Relaxed surfaces of SbSrCu2Sn5Hf4Pt4Sc (P3m1)

Miller indices refer to the conventional cell with roughly a = 4.5 Å, c = 22.6 Å. A slab's termination, or an adsorbate's site, needn't be the most stable one. Unless it was free, the lattice is the bulk crystal's, which may come from another functional.

A (0001) slab (2 Cu, 4 Hf, 4 Pt, 1 Sb, 1 Sc, 5 Sn and 1 Sr atoms), relaxed in r2SCAN with the first 10 atoms held:
18
Lattice="4.4837 0 0 -2.2419 3.883 0 0 0 35.8828" pbc="T T F"
Pt 2.242 1.294 12.716
Sn 0 2.589 13.607
Hf 2.242 1.294 15.439
Pt 0 2.589 16.356
Sn 0 0 17.274
Hf 0 2.589 19.105
Pt 0 0 20.022
Sn 2.242 1.294 20.931
Hf 0 0 22.777
Pt 2.242 1.294 23.663
Sr 0 2.589 7.649
Cu 0 0 9.218
Sn 2.242 1.294 9.914
Hf 0 0 11.774
Sn 0 2.589 24.622
Sc 2.242 1.294 26.434
Cu 0 2.589 27.336
Sb 0 0 28.003

A (0001) slab (4 Cu, 8 Hf, 8 Pt, 2 Sb, 2 Sc, 10 Sn and 2 Sr atoms), relaxed in r2SCAN with the first 22 atoms held:
36
Lattice="4.4837 0 0 0 7.766 0 0 0 38.1256" pbc="T T F"
Pt 2.242 1.294 12.716
Pt 0 5.177 12.716
Sn 0 2.589 13.607
Sn 2.242 6.472 13.607
Hf 2.242 1.294 15.439
Hf 0 5.177 15.439
Pt 0 2.589 16.356
Pt 2.242 6.472 16.356
Sn 0 0 17.274
Sn 2.242 3.883 17.274
Hf 0 2.589 19.105
Hf 2.242 6.472 19.105
Pt 0 0 20.022
Pt 2.242 3.883 20.022
Sn 2.242 1.294 20.931
Sn 0 5.177 20.931
Hf 0 0 22.777
Hf 2.242 3.883 22.777
Pt 2.242 1.294 23.663
Pt 0 5.177 23.663
Sn 0 2.589 24.616
Sn 2.242 6.472 24.616
Sr 2.242 6.544 7.763
Cu 0 0.076 9.271
Cu 2.242 3.837 9.264
Sn 2.242 1.33 9.904
Sn 0 5.141 9.863
Hf 2.242 3.885 11.771
Hf 0 7.764 11.791
Sc 2.242 1.264 26.4
Sc 0 5.205 26.412
Cu 0 2.579 27.22
Cu 2.242 6.477 27.342
Sb 2.242 3.878 28.157
Sb 0 7.754 28.184
Sr 0 2.52 30.192
